Relaxed structures from a DFT study of a free-standing (111) film of 5 cation layers cut from non-polar orthorhombic (Pbcn) HfO2; indexed on a 4.9 × 5.7 × 5.2 Å cell, with 4 H2O taken up on each face per 48 Å² cell

They can include metastable forms, forms that only their symmetry keeps from distorting, and reference structures, such as a clean host or a free molecule. Many lattices were held, and may come from another functional. Learned potentials proposed many of the starting structures, and made any amorphous part.

A film (16 H, 20 Hf and 48 O atoms), relaxed in r2SCAN+rVV10:
84
Lattice="7.1478 0 0 -3.3584 6.7313 0 0 0 32.3" pbc="T T F"
O 2.698 5.189 6.994
H 0.485 2.993 7.201
H 1.85 4.805 7.312
H -2.277 5.194 7.409
H 2.698 6.084 7.354
H -0.736 4.798 7.616
O -1.421 5.518 7.726
H 3.425 3.648 7.785
O 0.511 3.678 7.877
H 5.287 2.004 8.39
O 3.715 2.989 8.44
H 2.478 1.842 8.684
O 6.047 1.561 8.822
O 1.72 1.395 9.147
O 0.66 6.127 9.424
Hf 0.345 2.924 9.812
O 3.819 5.714 9.909
Hf -1.253 6.226 9.873
O -1.231 4.127 10.234
Hf 5.575 0.184 10.332
Hf 3.91 3.638 10.372
O 1.888 3.779 10.817
O 4.189 1.732 11.04
O -0.129 1.535 11.281
O -1.093 6.475 11.879
O 1.754 6.288 12.248
O 3.982 4.239 12.414
Hf 3.674 1.036 12.907
Hf 1.975 4.388 12.927
O -0.015 3.849 12.999
O 2.087 2.263 13.244
Hf 0.085 1.716 13.298
Hf -1.579 5.099 13.359
O 5.248 1.894 13.864
O -2.99 6.575 14.043
O -0.168 6.365 14.364
O 2.256 4.6 14.918
O -2.063 4.407 15.247
O 0.203 2.34 15.392
Hf 5.359 2.509 15.928
Hf 3.671 5.889 15.939
O 3.355 1.967 16.011
O 5.447 0.382 16.289
Hf 1.772 3.191 16.362
Hf 0.084 6.572 16.373
O 1.45 0.009 16.909
O 0.358 4.674 17.054
O 3.187 4.481 17.383
O 5.611 2.715 17.937
O 1.286 2.506 18.258
O 3.553 0.456 18.437
Hf -0.125 3.981 18.942
Hf 1.568 0.633 19.003
O 6.714 0.086 19.056
O -1.689 5.232 19.301
Hf 5.127 1.314 19.394
Hf 3.468 4.693 19.373
O 1.461 4.842 19.886
O 3.689 2.792 20.052
O -0.612 2.605 20.421
O 1.783 0.814 21.019
O 4.612 0.618 21.261
O 3.556 5.301 21.483
Hf 1.533 5.443 21.928
Hf 3.226 2.166 21.968
O -0.474 4.953 22.067
Hf -0.452 2.855 22.428
O 1.624 3.367 22.391
Hf -2.05 6.157 22.489
O 4.783 2.954 22.877
O -0.066 0.954 23.153
O 2.754 0.789 23.479
H 6.324 0.507 23.616
H 3.514 0.346 23.91
O 1.727 6.092 23.86
O -2.215 5.402 24.423
H 2.017 5.433 24.516
O -0.282 3.562 24.574
H -0.967 4.282 24.685
H 2.746 2.994 24.946
H 0.574 3.885 24.892
H 3.592 4.273 24.988
H -2.19 6.088 25.1
O 2.745 3.889 25.306

A film (16 H, 20 Hf and 48 O atoms), relaxed in r2SCAN+rVV10:
84
Lattice="7.1478 0 0 -3.3584 6.7313 0 0 0 33.2" pbc="T T F"
O 2.695 5.184 6.982
H 0.479 2.988 7.186
H 1.846 4.8 7.299
H 2.692 6.08 7.339
H -2.283 5.19 7.396
H -0.742 4.793 7.602
O -1.427 5.513 7.714
H 3.422 3.642 7.772
O 0.505 3.673 7.862
H 5.283 1.999 8.377
O 3.711 2.983 8.428
H 2.474 1.838 8.672
O 6.043 1.556 8.807
O 1.715 1.391 9.134
O 0.656 6.122 9.411
Hf 0.34 2.919 9.798
O 3.815 5.71 9.896
Hf -1.256 6.222 9.859
O -1.235 4.123 10.221
Hf 5.572 0.179 10.319
Hf 3.906 3.635 10.359
O 1.883 3.776 10.803
O 4.185 1.728 11.025
O -0.135 1.532 11.269
O -1.098 6.472 11.865
O 1.749 6.284 12.234
O 3.977 4.234 12.401
Hf 3.671 1.034 12.892
Hf 1.969 4.383 12.913
O -0.02 3.844 12.985
O 2.083 2.259 13.229
Hf 0.081 1.711 13.287
Hf -1.584 5.095 13.342
O 5.244 1.89 13.851
O -2.997 6.568 14.027
O -0.17 6.36 14.346
O 2.247 4.595 14.906
O -2.068 4.401 15.231
O 0.2 2.342 15.378
Hf 5.356 2.506 15.917
Hf 3.664 5.874 15.922
O 3.351 1.965 16.001
O 5.448 0.379 16.267
Hf 1.766 3.19 16.358
Hf 0.094 6.565 16.351
O 1.45 0.01 16.871
O 0.348 4.672 17.05
O 3.174 4.48 17.377
O 5.614 2.702 17.926
O 1.283 2.513 18.255
O 3.553 0.456 18.417
Hf 1.552 0.615 18.935
Hf -0.14 3.992 18.949
O 6.699 0.081 19.034
O -1.721 5.222 19.269
Hf 5.125 1.313 19.38
Hf 3.429 4.694 19.384
O 1.429 4.864 19.897
O 3.705 2.795 20.06
O -0.618 2.596 20.414
O 1.822 0.81 20.935
O 4.647 0.653 21.284
O 3.513 5.277 21.471
Hf 3.159 2.084 21.91
O -0.497 4.94 22.044
Hf 1.495 5.469 21.975
O 1.629 3.34 22.335
Hf -0.359 2.777 22.415
Hf -2.115 6.201 22.47
O 4.751 2.903 22.991
O -0.005 0.958 23.061
O 2.75 0.726 23.428
H 4.558 3.673 23.597
H 3.47 0.222 23.868
O 1.447 5.757 23.977
O -2.33 5.154 24.247
O -0.172 3.636 24.519
H 0.565 4.299 24.503
H -0.971 4.219 24.638
H 2.034 6.18 24.631
H -0.271 0.782 24.712
H 4.353 5.577 24.984
O 6.627 0.338 25.564
H 6.542 1.035 26.218

A film (16 H, 20 Hf and 48 O atoms), relaxed in r2SCAN+rVV10:
84
Lattice="7.1478 0 0 -3.3584 6.7313 0 0 0 34.2" pbc="T T F"
H 2.247 1.307 7.021
O 2.161 2.006 7.674
H 1.075 3.495 8.253
H 1.911 1.563 8.527
H 3.396 2.893 8.603
H -0.748 4.852 8.599
H -2.284 4.771 8.734
O -1.548 5.434 8.717
O 0.609 3.918 8.99
O 3.982 3.316 9.259
H 5.317 2.119 9.367
H 0.87 5.399 9.639
O 6.037 1.614 9.807
O 1.643 1.384 10.174
O 0.677 6.169 10.245
Hf 0.394 2.872 10.768
Hf -1.36 6.297 10.819
O 3.8 5.732 10.901
O -1.224 4.133 11.193
Hf 5.628 0.257 11.325
Hf 3.933 3.604 11.26
O 1.915 3.795 11.764
O 4.14 1.688 11.95
O -0.184 1.531 12.301
O -1.101 6.478 12.819
O 1.723 6.277 13.174
O 3.998 4.205 13.338
Hf 3.663 1.031 13.854
Hf 1.997 4.377 13.851
O 0.001 3.85 13.963
O 2.087 2.26 14.2
Hf 0.087 1.726 14.303
Hf -1.579 5.081 14.28
O 5.235 1.885 14.819
O -3.003 6.556 14.976
O -0.183 6.368 15.303
O 2.248 4.592 15.86
O -2.067 4.398 16.181
O 0.191 2.337 16.364
Hf 5.338 2.51 16.887
Hf 3.661 5.87 16.872
O 3.341 1.964 16.97
O 5.443 0.376 17.224
Hf 1.765 3.201 17.323
Hf 0.088 6.562 17.307
O 1.446 0.004 17.83
O 0.345 4.674 18.013
O 3.177 4.48 18.335
O 5.608 2.704 18.891
O 1.281 2.516 19.218
O 3.549 0.455 19.375
Hf 1.549 0.615 19.891
Hf -0.143 3.992 19.914
O 6.696 0.081 19.995
O -1.724 5.222 20.231
Hf 5.121 1.31 20.341
Hf 3.427 4.695 20.344
O 1.427 4.867 20.856
O 3.702 2.795 21.02
O -0.621 2.595 21.375
O 1.819 0.81 21.893
O 4.643 0.653 22.245
O 3.51 5.277 22.431
Hf 3.154 2.084 22.869
Hf 1.492 5.469 22.935
O -0.499 4.94 23.002
O 1.625 3.34 23.294
Hf -0.363 2.776 23.375
Hf -2.118 6.201 23.428
O 4.747 2.904 23.948
O -0.007 0.958 24.021
O 2.747 0.727 24.388
H 4.555 3.674 24.555
H 3.467 0.223 24.828
O 1.445 5.757 24.937
O -2.332 5.154 25.205
O -0.176 3.637 25.478
H 0.562 4.299 25.462
H -0.975 4.221 25.596
H 2.031 6.18 25.592
H -0.273 0.781 25.672
H 4.351 5.577 25.943
O 6.626 0.337 26.524
H 6.542 1.033 27.179

A film (16 H, 20 Hf and 48 O atoms), relaxed in r2SCAN+rVV10:
84
Lattice="7.1478 0 0 -3.3584 6.7313 0 0 0 34.5" pbc="T T F"
H 2.246 1.318 6.982
O 2.164 2.012 7.639
H 1.082 3.502 8.225
H 1.916 1.565 8.49
H 3.403 2.901 8.579
H -0.738 4.86 8.574
H -2.275 4.78 8.71
O -1.538 5.443 8.694
O 0.619 3.926 8.963
O 3.989 3.322 9.234
H 5.326 2.126 9.341
H 0.88 5.408 9.614
O 6.047 1.622 9.78
O 1.653 1.391 10.148
O 0.688 6.176 10.221
Hf 0.405 2.879 10.74
Hf -1.35 6.305 10.795
O 3.81 5.74 10.877
Hf 3.944 3.612 11.236
O -1.213 4.14 11.168
Hf 5.639 0.266 11.3
O 1.925 3.802 11.74
O 4.15 1.696 11.925
O -0.173 1.539 12.276
O -1.092 6.485 12.796
O 1.733 6.284 13.149
O 4.008 4.213 13.314
Hf 3.673 1.037 13.829
Hf 2.008 4.385 13.827
O 0.012 3.857 13.941
O 2.099 2.267 14.175
Hf 0.099 1.732 14.279
Hf -1.569 5.088 14.258
O 5.246 1.892 14.793
O -2.993 6.563 14.955
O -0.173 6.376 15.279
O 2.26 4.598 15.836
O -2.058 4.405 16.157
O 0.201 2.342 16.34
O 3.351 1.971 16.944
Hf 5.347 2.514 16.857
Hf 3.67 5.878 16.852
O 5.451 0.383 17.201
Hf 1.776 3.208 17.298
Hf 0.095 6.569 17.285
O 1.454 0.006 17.813
O 0.354 4.679 17.984
O 3.183 4.489 18.315
O 5.611 2.715 18.863
O 1.282 2.515 19.19
O 3.558 0.464 19.35
Hf 1.562 0.621 19.878
Hf -0.139 3.984 19.876
O 6.705 0.093 19.97
O -1.707 5.228 20.212
Hf 5.128 1.321 20.316
Hf 3.446 4.709 20.326
O 1.429 4.869 20.823
O 3.687 2.8 20.984
O -0.624 2.615 21.366
O 1.801 0.806 21.887
O 4.616 0.648 22.19
O 3.521 5.291 22.403
Hf 3.146 2.089 22.836
Hf 1.474 5.458 22.872
O -0.493 4.947 23.082
O 1.634 3.364 23.312
Hf -0.358 2.774 23.38
Hf -2.137 6.217 23.462
O 4.748 2.885 23.887
O -0.027 0.955 24.012
O 2.736 0.747 24.377
H 4.587 3.675 24.492
H 5.772 0.122 24.774
H 3.522 0.325 24.788
O 1.718 6.155 24.79
O -2.392 5.09 25.19
O -0.279 3.449 25.526
H -0.941 4.164 25.673
H 4.035 5.157 25.827
H 0.568 3.7 25.974
H 1.893 5.172 26.002
O 1.998 4.401 26.64
H 1.831 4.754 27.518

A film (16 H, 20 Hf and 48 O atoms), relaxed in r2SCAN+rVV10:
84
Lattice="7.1478 0 0 -3.3584 6.7313 0 0 0 33.5" pbc="T T F"
O 3.425 5.042 6.99
H 2.827 5.701 7.358
H -2.256 5.468 7.516
H 1.205 3.643 7.559
H 3.398 4.266 7.608
H -0.768 4.9 7.822
O -1.385 5.649 7.981
O 0.654 3.935 8.29
H 5.286 2.038 8.693
H 3.027 2.297 8.658
O 3.701 3.008 8.688
H 0.874 5.393 8.984
O 6.048 1.589 9.116
O 1.669 1.391 9.492
O 0.717 6.164 9.601
Hf 0.426 2.858 10.052
Hf -1.339 6.302 10.101
O 3.811 5.724 10.182
O -1.217 4.128 10.425
Hf 3.962 3.621 10.617
Hf 5.653 0.259 10.675
O 1.914 3.794 11.097
O 4.173 1.695 11.296
O -0.159 1.544 11.618
O -1.081 6.461 12.126
O 1.748 6.28 12.519
O 4.004 4.213 12.675
Hf 3.661 1.028 13.178
Hf 1.991 4.37 13.174
O -0.005 3.854 13.288
O 2.087 2.256 13.527
Hf 0.08 1.732 13.628
Hf -1.574 5.098 13.616
O 5.231 1.886 14.149
O -2.995 6.567 14.308
O -0.179 6.37 14.635
O 2.251 4.592 15.186
O -2.067 4.403 15.513
O 0.189 2.345 15.689
Hf 5.337 2.514 16.216
Hf 3.66 5.873 16.201
O 3.34 1.968 16.302
O 5.442 0.38 16.554
Hf 0.087 6.568 16.641
Hf 1.763 3.206 16.651
O 1.443 0.008 17.161
O 0.345 4.679 17.344
O 3.175 4.485 17.665
O 5.607 2.707 18.221
O 1.279 2.519 18.548
O 3.548 0.46 18.707
Hf 1.547 0.619 19.223
Hf -0.144 3.995 19.244
O 6.695 0.085 19.328
O -1.725 5.226 19.562
Hf 5.12 1.315 19.673
Hf 3.427 4.699 19.675
O 1.426 4.87 20.188
O 3.701 2.799 20.352
O -0.622 2.599 20.706
O 1.819 0.813 21.225
O 4.643 0.657 21.577
O 3.509 5.28 21.762
Hf 3.153 2.088 22.202
O -0.5 4.943 22.335
Hf 1.491 5.472 22.266
O 1.624 3.344 22.626
Hf -0.364 2.78 22.707
Hf -2.118 6.204 22.759
O 4.746 2.907 23.281
O -0.008 0.962 23.352
O 2.745 0.731 23.72
H 4.554 3.677 23.888
H 3.466 0.226 24.16
O 1.444 5.761 24.267
O -2.332 5.158 24.538
O -0.176 3.641 24.811
H 0.561 4.303 24.794
H -0.975 4.224 24.929
H 2.031 6.183 24.922
H -0.273 0.785 25.003
H 4.351 5.582 25.275
O 6.626 0.341 25.855
H 6.544 1.037 26.51
